Relaxed structures: Cmc21 WP2(010) on Fm-3m KF(100)

6 cells of WP2(010) on 7 of KF(100), with [20-1] along [01-3]; the film is strained by +4.4% and −1.4% in the plane and −0.5% along its normal. The learned potential PET-MAD placed the film on the substrate, for up to three pairs of terminations. DFT then relaxed up to 6 Å on each side of the interface, with the rest of the substrate held and the rest of the film rigid, and the same atoms of each slab alone.

The interface (49 F, 49 K, 72 P and 36 W atoms), relaxed in r2SCAN+rVV10:
206
Lattice="3.7311 7.4622 0 -11.1933 3.7311 0 0 0 48" pbc="T T F"
K 0 0 6.686
F -1.866 1.864 6.709
K -7.462 3.731 6.686
K -3.731 3.731 6.686
K 0 3.731 6.686
F -9.328 5.595 6.709
F -5.597 5.595 6.709
F -1.866 5.595 6.709
F 1.865 5.595 6.709
K -7.462 7.462 6.686
K -3.731 7.462 6.686
K 0 7.462 6.686
F -5.597 9.326 6.709
F -1.866 9.326 6.709
F 0.004 0.005 9.32
K -5.588 1.873 9.333
K -1.856 1.873 9.333
F -7.459 3.736 9.32
F -3.728 3.736 9.32
F 0.004 3.736 9.32
K -9.319 5.604 9.333
K -5.588 5.604 9.333
K -1.857 5.604 9.333
K 1.875 5.604 9.333
F -7.459 7.468 9.32
F -3.728 7.468 9.32
F 0.004 7.468 9.32
K -5.588 9.335 9.333
K 0 0 11.976
F -5.597 1.866 11.976
F -1.866 1.866 11.976
K -7.462 3.731 11.976
K -3.731 3.731 11.976
K 0 3.731 11.976
F -9.328 5.597 11.976
F -5.597 5.597 11.976
F -1.866 5.597 11.976
F 1.866 5.597 11.976
K -7.462 7.462 11.976
K -3.731 7.462 11.976
K 0 7.462 11.976
F -5.597 9.328 11.976
F 0 0 14.615
K -5.597 1.866 14.615
K -1.866 1.866 14.615
F -7.462 3.731 14.615
F -3.731 3.731 14.615
F 0 3.731 14.615
K -9.328 5.597 14.615
K -5.597 5.597 14.615
K -1.866 5.597 14.615
K 1.866 5.597 14.615
F -7.462 7.462 14.615
F -3.731 7.462 14.615
F 0 7.462 14.615
K -5.597 9.328 14.615
K 0 0 17.253
F -5.597 1.866 17.253
F -1.866 1.866 17.253
K -7.462 3.731 17.253
K -3.731 3.731 17.253
K 0 3.731 17.253
F -9.328 5.597 17.253
F -5.597 5.597 17.253
F -1.866 5.597 17.253
F 1.866 5.597 17.253
K -7.462 7.462 17.253
K -3.731 7.462 17.253
K 0 7.462 17.253
F -5.597 9.328 17.253
K -5.589 1.868 19.894
K -1.868 1.866 19.915
F -11.188 3.735 19.926
F -7.457 3.743 19.905
F -3.728 3.733 19.921
F 0.005 3.729 19.924
K -9.323 5.604 19.91
K -5.586 5.604 19.898
K -1.864 5.596 19.902
K 1.865 5.602 19.917
F -7.457 7.473 19.914
F -3.727 7.47 19.912
F 0.004 7.46 19.922
K -5.587 9.336 19.902
F -5.592 1.875 22.504
K -7.444 3.761 22.522
F -5.572 5.616 22.522
F -1.882 5.594 22.518
K -7.444 7.497 22.535
K -3.719 7.479 22.544
F -5.562 9.35 22.537
F -1.893 1.862 22.554
K -11.182 3.739 22.559
K -3.741 3.734 22.565
K -0.003 3.718 22.561
F -9.307 5.614 22.561
F 1.855 5.603 22.571
K -0.018 7.454 22.564
P -0.598 1.47 25.702
P -6.194 3.318 25.714
P -1.227 4.577 25.703
P -6.819 6.426 25.721
P -1.847 7.676 25.702
P -7.441 9.542 25.708
W -2.265 2.73 26.97
W -7.865 4.592 26.97
W -2.887 5.837 26.973
W 2.087 7.083 26.967
W -8.488 7.702 26.97
W -3.509 8.946 26.97
P -4.501 3.804 27.089
P 0.468 5.048 27.087
P -10.105 5.668 27.087
P -5.123 6.912 27.088
P -0.151 8.158 27.084
P -5.751 10.02 27.084
P -1.397 1.304 28.72
P -6.995 3.171 28.721
P -2.018 4.413 28.723
P -7.618 6.28 28.721
P -2.639 7.525 28.722
P -8.239 9.389 28.719
W -4.78 2.099 28.917
W 0.195 3.343 28.918
W -10.377 3.963 28.918
W -5.403 5.207 28.918
W -0.427 6.453 28.917
W -6.025 8.316 28.917
P -3.599 3.983 30.128
P 1.376 5.227 30.128
P -9.196 5.848 30.128
P -4.221 7.092 30.127
P 0.754 8.336 30.127
P -4.843 10.201 30.127
P -0.777 3.08 31.244
P -6.373 4.945 31.244
P -1.399 6.189 31.244
P 3.576 7.433 31.244
P -6.995 8.055 31.244
P -2.02 9.298 31.244
W -1.966 1.148 32.404
W -7.563 3.014 32.404
W -2.588 4.258 32.404
W 2.387 5.501 32.404
W -8.185 6.123 32.404
W -3.21 7.367 32.404
P -4.169 2.223 32.683
P 0.805 3.467 32.683
P -9.766 4.089 32.683
P -4.791 5.333 32.683
P 0.184 6.576 32.683
P -5.413 8.442 32.683
P -1.683 2.847 34.214
P -7.28 4.713 34.214
P -2.305 5.957 34.214
P 2.67 7.2 34.214
P -7.901 7.822 34.214
P -2.927 9.066 34.214
W 0.519 1.771 34.492
W -5.077 3.636 34.492
W -0.103 4.88 34.492
W -5.699 6.746 34.492
W -0.724 7.989 34.492
W -6.321 9.855 34.492
P -3.267 2.464 35.653
P 1.707 3.707 35.653
P -8.864 4.329 35.653
P -3.889 5.573 35.653
P 1.086 6.817 35.653
P -4.511 8.682 35.653
P -0.496 1.505 36.787
P -6.093 3.371 36.787
P -1.118 4.614 36.787
P -6.715 6.48 36.787
P -1.74 7.724 36.787
P -7.337 9.589 36.787
W -2.289 2.727 37.982
W -7.885 4.592 37.982
W -2.911 5.836 37.982
W 2.064 7.08 37.982
W -8.507 7.701 37.982
W -3.533 8.945 37.982
P -4.479 3.817 38.152
P 0.496 5.061 38.152
P -10.076 5.682 38.152
P -5.101 6.926 38.152
P -0.126 8.17 38.152
P -5.723 10.035 38.152
P -1.404 1.337 39.902
W -4.767 2.114 39.87
P -7.001 3.203 39.902
W 0.208 3.358 39.87
W -10.363 3.98 39.87
P -2.026 4.447 39.902
W -5.389 5.223 39.87
P -7.623 6.312 39.902
W -0.414 6.467 39.87
P -2.648 7.556 39.902
W -6.01 8.333 39.87
P -8.245 9.421 39.902
P -3.766 3.958 41.225
P 1.209 5.202 41.225
P -9.363 5.824 41.225
P -4.388 7.067 41.225
P 0.587 8.311 41.225
P -5.01 10.176 41.225

The strained slab of Cmc21 WP2(010) alone (72 P and 36 W atoms), relaxed in r2SCAN+rVV10:
108
Lattice="3.7311 7.4622 0 -11.1933 3.7311 0 0 0 28.8" pbc="T T F"
P -0.601 1.462 6.657
P -6.197 3.328 6.657
P -1.223 4.572 6.657
P -6.819 6.437 6.657
P -1.845 7.681 6.657
P -7.441 9.546 6.657
W -2.265 2.731 7.921
W -7.862 4.596 7.921
W -2.887 5.84 7.921
W 2.088 7.084 7.921
W -8.484 7.706 7.921
W -3.509 8.949 7.921
P -4.506 3.805 8.039
P 0.469 5.049 8.039
P -10.103 5.671 8.039
P -5.128 6.914 8.039
P -0.153 8.158 8.039
P -5.75 10.024 8.039
P -1.399 1.307 9.673
P -6.996 3.173 9.673
P -2.021 4.416 9.673
P -7.618 6.282 9.673
P -2.643 7.526 9.673
P -8.239 9.391 9.673
W -4.782 2.1 9.869
W 0.193 3.344 9.869
W -10.379 3.966 9.869
W -5.404 5.21 9.869
W -0.429 6.453 9.869
W -6.026 8.319 9.869
P -3.6 3.985 11.079
P 1.375 5.228 11.079
P -9.197 5.85 11.079
P -4.222 7.094 11.079
P 0.753 8.337 11.079
P -4.844 10.203 11.079
P -0.775 3.079 12.196
P -6.372 4.944 12.196
P -1.397 6.188 12.196
P 3.578 7.432 12.196
P -6.994 8.054 12.196
P -2.019 9.297 12.196
W -1.964 1.147 13.356
W -7.561 3.013 13.356
W -2.586 4.257 13.356
W 2.388 5.5 13.356
W -8.183 6.122 13.356
W -3.208 7.366 13.356
P -4.168 2.223 13.635
P 0.807 3.466 13.635
P -9.764 4.088 13.635
P -4.79 5.332 13.635
P 0.185 6.575 13.635
P -5.411 8.441 13.635
P -1.681 2.846 15.166
P -7.278 4.712 15.166
P -2.303 5.956 15.166
P 2.672 7.199 15.166
P -7.9 7.821 15.166
P -2.925 9.065 15.166
W 0.521 1.77 15.444
W -5.076 3.636 15.444
W -0.101 4.879 15.444
W -5.698 6.745 15.444
W -0.723 7.989 15.444
W -6.319 9.854 15.444
P -3.266 2.463 16.605
P 1.709 3.707 16.605
P -8.862 4.328 16.605
P -3.888 5.572 16.605
P 1.087 6.816 16.605
P -4.509 8.681 16.605
P -0.495 1.504 17.738
P -6.091 3.37 17.738
P -1.116 4.614 17.738
P -6.713 6.479 17.738
P -1.738 7.723 17.738
P -7.335 9.588 17.738
W -2.287 2.726 18.933
W -7.884 4.591 18.933
W -2.909 5.835 18.933
W 2.066 7.079 18.933
W -8.506 7.701 18.933
W -3.531 8.944 18.933
P -4.478 3.816 19.104
P 0.497 5.06 19.104
P -10.074 5.681 19.104
P -5.099 6.925 19.104
P -0.125 8.169 19.104
P -5.721 10.034 19.104
W -4.765 2.113 20.822
W 0.21 3.357 20.822
W -10.362 3.979 20.822
W -5.387 5.223 20.822
W -0.412 6.466 20.822
W -6.009 8.332 20.822
P -1.403 1.336 20.854
P -6.999 3.202 20.854
P -2.025 4.446 20.854
P -7.621 6.311 20.854
P -2.646 7.555 20.854
P -8.243 9.421 20.854
P -3.765 3.957 22.177
P 1.21 5.201 22.177
P -9.361 5.823 22.177
P -4.386 7.066 22.177
P 0.588 8.31 22.177
P -5.008 10.176 22.177
